Relaxed structures: Si0.84375Ge0.15625/Si0.90625Sn0.09375 on Ge(001)

Each layer is strained to the substrate's lattice, and an alloy is one quasirandom cell.

A superlattice of the two layers (Ge8Si85Sn3), relaxed in r2SCAN:
96
Lattice="7.9903 0 0 0 7.9903 0 0 0 32.2712" pbc="T T T"
Ge 4.001 0.01 0.624
Si 0.014 4.006 0.644
Si 3.979 3.992 0.611
Si 7.984 7.986 0.658
Si 1.982 0.001 1.984
Si 6.008 0.005 1.998
Si 2.005 3.999 1.965
Ge 5.983 3.995 1.984
Si 1.996 2.001 3.304
Si 5.993 1.976 3.337
Si 2.025 5.994 3.295
Si 5.965 6.018 3.323
Si 0.005 1.997 4.644
Si 3.99 1.994 4.642
Ge 0.005 5.995 4.652
Si 3.99 6 4.656
Si 0.005 0.032 5.997
Si 3.99 0.009 5.98
Si 0.001 3.965 5.988
Si 3.994 3.989 5.972
Si 2 0.013 7.309
Si 5.99 0.013 7.309
Si 1.996 3.983 7.301
Si 5.994 3.983 7.302
Si 1.997 1.997 8.646
Si 1.993 5.993 8.595
Si 5.998 5.989 8.603
Si 5.993 2.002 8.654
Si 0.006 1.994 9.985
Si 3.99 2.018 9.963
Ge 0.006 5.995 9.981
Ge 3.99 5.969 9.956
Si 0.003 0.025 11.347
Ge 3.994 0.029 11.343
Si 0.028 3.968 11.321
Si 3.968 3.963 11.316
Si 1.974 0.009 12.694
Si 6.017 0.009 12.689
Si 2 3.98 12.668
Ge 5.991 3.98 12.657
Si 1.993 1.999 14.026
Si 5.998 1.978 14.03
Si 2.016 5.985 13.986
Si 5.975 6.006 13.995
Si 4.002 1.993 15.341
Si 3.999 5.99 15.326
Si 7.985 1.999 15.357
Ge 7.988 5.983 15.35
Si 7.981 0.023 16.69
Si 4.002 3.993 16.664
Si 7.985 3.964 16.709
Si 4.006 7.985 16.654
Si 2.009 0.004 17.955
Si 2.01 3.983 17.998
Si 5.982 3.99 18.026
Si 5.983 7.986 18.021
Si 2.018 1.964 19.304
Si 2.001 6.016 19.269
Si 5.975 1.992 19.356
Si 5.989 5.988 19.362
Si 0.027 1.971 20.619
Si 0.052 6.004 20.632
Si 3.942 6.004 20.645
Si 3.97 1.972 20.688
Si 0.14 3.976 21.89
Si 3.851 4.007 21.945
Si 0.029 0.004 21.987
Si 3.971 7.962 22.039
Sn 6.014 4.08 23.295
Si 6.02 7.909 23.292
Si 1.975 0.013 23.395
Si 1.968 3.975 23.388
Si 1.882 5.994 24.679
Si 1.988 1.992 24.796
Si 6.125 6.12 24.779
Sn 5.984 1.887 24.901
Si 0.036 6.026 26.167
Sn 3.976 6.018 26.169
Si 0.138 1.985 26.276
Si 3.844 1.982 26.292
Si 0.026 4.02 27.528
Si 3.968 3.907 27.642
Si 0.055 7.982 27.579
Si 3.944 0.096 27.686
Si 6.015 0.026 28.901
Si 1.969 4.008 28.936
Si 6.019 3.977 28.884
Si 1.975 7.987 28.989
Si 6.029 2.008 30.248
Si 5.998 5.989 30.21
Si 1.961 2.011 30.268
Si 1.99 5.987 30.277
Si 3.997 2.029 31.532
Si 7.988 2.003 31.619
Si 4.005 5.969 31.552
Si 7.978 5.994 31.583
